Relaxed crystal structures

SrGeAs2 (I-42d), relaxed in HSE06+D3:
{"group": "I-42d", "cell": {"a": 7.139, "c": 7.88}, "sites": [["As", "8d", 0.1744, 0.25, 0.125], ["Ge", "4a", 0, 0, 0], ["Sr", "4b", 0, 0, 0.5]]}

BaGeAs2 (I-42d), relaxed in HSE06+D3:
{"group": "I-42d", "cell": {"a": 7.378, "c": 7.846}, "sites": [["As", "8d", 0.162, 0.25, 0.125], ["Ge", "4a", 0, 0, 0], ["Ba", "4b", 0, 0, 0.5]]}

BaGeSb2 (I-42d), relaxed in HSE06+D3:
{"group": "I-42d", "cell": {"a": 7.96, "c": 8.096}, "sites": [["Sb", "8d", 0.1675, 0.25, 0.125], ["Ge", "4a", 0, 0, 0], ["Ba", "4b", 0, 0, 0.5]]}

RaGeAs2 (I-42d), relaxed in HSE06+D3:
{"group": "I-42d", "cell": {"a": 7.489, "c": 7.949}, "sites": [["As", "8d", 0.1551, 0.25, 0.125], ["Ge", "4a", 0, 0, 0], ["Ra", "4b", 0, 0, 0.5]]}

PbGeAs2 (I-42d), relaxed in HSE06+D3:
{"group": "I-42d", "cell": {"a": 6.988, "c": 8.001}, "sites": [["As", "8d", 0.1865, 0.25, 0.125], ["Ge", "4a", 0, 0, 0], ["Pb", "4b", 0, 0, 0.5]]}

BaGeAs2 (C2/c), relaxed in HSE06+D3:
{"group": "C2/c", "cell": {"a": 10.786, "b": 10.786, "c": 15.057, "beta": 99.87}, "sites": [["Ba", "8f", 0.4685, 0.1836, 0.0991], ["Ba", "8f", 0.2205, 0.0701, 0.6158], ["Ge", "8f", 0.3978, 0.1873, 0.8379], ["Ge", "8f", 0.148, 0.0609, 0.3308], ["As", "4e", 0, 0.9158, 0.25], ["As", "4e", 0, 0.4547, 0.25], ["As", "8f", 0.2016, 0.4449, 0.0646], ["As", "8f", 0.2678, 0.1856, 0.2428], ["As", "8f", 0.4437, 0.3097, 0.5678]]}

BaGeAs2 (C2/c), relaxed in HSE06+D3:
{"group": "C2/c", "cell": {"a": 6.922, "b": 11.06, "c": 6.12, "beta": 117.83}, "sites": [["Ba", "4e", 0, 0.3762, 0.25], ["Ge", "4e", 0, 0.9904, 0.25], ["As", "8f", 0.1989, 0.1323, 0.1188]]}

RaGeAs2 (C2/c), relaxed in HSE06+D3:
{"group": "C2/c", "cell": {"a": 10.872, "b": 10.874, "c": 15.436, "beta": 100}, "sites": [["Ra", "8f", 0.465, 0.1863, 0.0992], ["Ra", "8f", 0.2165, 0.0646, 0.6129], ["Ge", "8f", 0.3968, 0.1871, 0.8346], ["Ge", "8f", 0.1464, 0.0622, 0.3306], ["As", "4e", 0, 0.9195, 0.25], ["As", "4e", 0, 0.4537, 0.25], ["As", "8f", 0.2048, 0.4413, 0.0695], ["As", "8f", 0.2663, 0.1877, 0.247], ["As", "8f", 0.4512, 0.3133, 0.5709]]}

RaGeAs2 (P21/c), relaxed in HSE06+D3:
{"group": "P2_1/c", "cell": {"a": 6.828, "b": 10.544, "c": 6.822, "beta": 111.05}, "sites": [["Ra", "4e", 0.1714, 0.1177, 0.337], ["Ge", "4e", 0.4028, 0.639, 0.4167], ["As", "4e", 0.2403, 0.0725, 0.8791], ["As", "4e", 0.289, 0.6719, 0.0397]]}
